Relaxed surfaces of SnIr2PbO6 (P63/m)

Miller indices refer to the conventional cell with roughly a = 5.5 Å, c = 11.4 Å. A slab's termination, or an adsorbate's site, needn't be the most stable one. Unless it was free, the lattice is the bulk crystal's, which may come from another functional.

A (0001) slab (8 Ir, 24 O, 4 Pb and 4 Sn atoms), relaxed in r2SCAN:
40
Lattice="5.4915 0 0 0 9.5115 0 0 0 26.0979" pbc="T T F"
Pb 0.011 6.322 7.561
O 3.624 0.013 9.139
O 0.887 4.798 9.126
O 3.708 6.328 9.101
O 0.908 7.87 9.092
O 0.947 1.636 9.16
O 3.657 3.14 9.174
Sn 5.478 0.052 10.078
Ir 2.738 1.581 10.149
Ir 5.477 3.169 10.099
Ir 2.761 7.931 10.055
Sn 2.755 4.709 10.164
Ir 0.005 6.349 10.227
O 4.584 1.642 11.14
O 1.795 3.149 11.148
O 1.841 6.36 11.108
O 4.536 7.925 11.103
O 1.851 9.451 11.08
O 4.605 4.77 11.162
Pb 0.005 3.167 13.031
Pb 2.75 7.923 13.067
O 1.859 0.014 14.936
O 4.587 1.604 14.99
O 1.791 3.17 14.995
O 4.597 4.695 15.018
O 1.838 6.397 14.958
O 4.541 7.905 14.95
Ir 2.75 1.594 15.871
Ir 5.484 6.337 15.949
Sn 0.009 9.465 15.934
Ir 0.016 3.175 16.042
Sn 2.733 4.808 16.02
Ir 2.731 7.924 15.999
O 3.693 6.392 16.937
O 0.911 7.896 16.924
O 3.633 0.042 16.972
O 0.962 1.572 16.997
O 3.654 3.115 17.006
O 0.878 4.769 16.959
Pb 2.757 1.566 18.537

A (0001) slab (4 Ir, 12 O, 2 Pb and 2 Sn atoms), relaxed in r2SCAN with the first 7 atoms held:
20
Lattice="5.4915 0 0 -2.7457 4.7558 0 0 0 24.1723" pbc="T T F"
Sn 0 0 10.129
Ir 0 3.171 10.073
Ir 2.746 1.585 10.186
O -0.903 1.626 11.123
O 1.789 3.161 11.123
O -0.887 4.725 11.123
Pb 0 3.171 13.049
Pb 2.746 1.585 7.426
O 3.635 0.022 9.115
O 0.947 1.597 9.115
O 3.655 3.137 9.115
O -0.91 1.597 14.834
O 1.817 3.169 14.834
O -0.907 4.745 14.834
Ir 2.746 1.585 15.795
Sn 0 0 15.93
Ir 0 3.171 15.882
O 3.582 0.029 16.771
O 0.98 1.639 16.771
O 3.676 3.088 16.771
